Relaxed structures: Cs2SeCl2Br4

In Cs2SeCl2Br4, every Se atom was replaced by S or Te. Each began in the structure of Cs2SeCl2Br4, and the atoms and the lattice relaxed within its symmetry.

Cs2SCl2Br4 (I4/mmm), relaxed in PBEsol (Quantum ESPRESSO):
{"group": "I4/mmm", "cell": {"a": 7.302, "c": 10.668}, "sites": [["Br", "8h", 0.2412, 0.2412, 0], ["Cl", "4e", 0, 0, 0.2175], ["Cs", "4d", 0, 0.5, 0.25], ["S", "2a", 0, 0, 0]]}

Cs2SCl2Br4 (I4/mmm), relaxed in r2SCAN (VASP):
{"group": "I4/mmm", "cell": {"a": 7.446, "c": 10.824}, "sites": [["Br", "8h", 0.2388, 0.2388, 0], ["Cl", "4e", 0, 0, 0.2161], ["Cs", "4d", 0, 0.5, 0.25], ["S", "2a", 0, 0, 0]]}

Cs2TeCl2Br4 (I4/mmm), relaxed in HSE06 (VASP):
{"group": "I4/mmm", "cell": {"a": 7.817, "c": 11.099}, "sites": [["Br", "8h", 0.2446, 0.2446, 0], ["Cl", "4e", 0, 0, 0.2287], ["Cs", "4d", 0, 0.5, 0.25], ["Te", "2a", 0, 0, 0]]}

Cs2TeCl2Br4 (I4/mmm), relaxed in r2SCAN (VASP):
{"group": "I4/mmm", "cell": {"a": 7.708, "c": 10.918}, "sites": [["Br", "8h", 0.2496, 0.2496, 0], ["Cl", "4e", 0, 0, 0.2341], ["Cs", "4d", 0, 0.5, 0.25], ["Te", "2a", 0, 0, 0]]}

Cs2SCl2Br4 (I4/mmm), held on the lattice of Cs2SeCl2Br4, relaxed in HSE06 (VASP):
{"group": "I4/mmm", "cell": {"a": 7.648, "c": 11.009}, "sites": [["Br", "8h", 0.2298, 0.2298, 0], ["Cl", "4e", 0, 0, 0.2098], ["Cs", "4d", 0, 0.5, 0.25], ["S", "2a", 0, 0, 0]]}

Cs2SCl2Br4 (I4/mmm), held on the lattice of Cs2SeCl2Br4, relaxed in PBEsol (Quantum ESPRESSO):
{"group": "I4/mmm", "cell": {"a": 7.404, "c": 10.692}, "sites": [["Br", "8h", 0.2382, 0.2382, 0], ["Cl", "4e", 0, 0, 0.217], ["Cs", "4d", 0, 0.5, 0.25], ["S", "2a", 0, 0, 0]]}

Cs2SCl2Br4 (I4/mmm), held on the lattice of Cs2SeCl2Br4, relaxed in r2SCAN (VASP):
{"group": "I4/mmm", "cell": {"a": 7.539, "c": 10.852}, "sites": [["Br", "8h", 0.2361, 0.2361, 0], ["Cl", "4e", 0, 0, 0.2156], ["Cs", "4d", 0, 0.5, 0.25], ["S", "2a", 0, 0, 0]]}
